Relaxed structures: ScHSSe

In ScHSSe, every S atom was replaced by O or Te. Each began in the structure of ScHSSe, and the atoms and the lattice relaxed within its symmetry.

ScHSSe (Cmc21), unstable to distortion according to a learned potential, relaxed in HSE06+D3 (VASP):
{"group": "Cmc2_1", "cell": {"a": 3.813, "b": 18.093, "c": 5.073}, "sites": [["H", "4a", 0, 0.4327, 0.7451], ["S", "4a", 0, 0.2066, 0.4994], ["Sc", "4a", 0, 0.1947, 0.0002], ["Se", "4a", 0, 0.4117, 0.4656]]}

ScHOSe (Cmc21), unstable to distortion according to a learned potential, relaxed in rev-vdW-DF2 (VASP):
{"group": "Cmc2_1", "cell": {"a": 3.634, "b": 18.958, "c": 3.958}, "sites": [["H", "4a", 0, 0.433, 0.7851], ["O", "4a", 0, 0.2335, 0.4967], ["Sc", "4a", 0, 0.202, 0.9965], ["Se", "4a", 0, 0.4053, 0.4321]]}

ScHOSe (Cmc21), unstable to distortion according to a learned potential, relaxed in r2SCAN+D3(BJ) (VASP):
{"group": "Cmc2_1", "cell": {"a": 3.629, "b": 18.855, "c": 3.951}, "sites": [["H", "4a", 0, 0.4338, 0.7819], ["O", "4a", 0, 0.2336, 0.497], ["Sc", "4a", 0, 0.2016, 0.9968], ["Se", "4a", 0, 0.4057, 0.4346]]}

ScHTeSe (Cmc21), relaxed in rev-vdW-DF2 (VASP):
{"group": "Cmc2_1", "cell": {"a": 4.026, "b": 16.121, "c": 5.807}, "sites": [["H", "4a", 0, 0.4638, 0.7863], ["Sc", "4a", 0, 0.1875, 0.4877], ["Se", "4a", 0, 0.4246, 0.0225], ["Te", "4a", 0, 0.1783, 0.9932]]}

ScHTeSe (Cmc21), relaxed in r2SCAN+D3(BJ) (VASP):
{"group": "Cmc2_1", "cell": {"a": 4.034, "b": 16.121, "c": 5.82}, "sites": [["H", "4a", 0, 0.4621, 0.7141], ["Sc", "4a", 0, 0.1863, 0.0101], ["Se", "4a", 0, 0.4254, 0.4799], ["Te", "4a", 0, 0.1799, 0.5062]]}
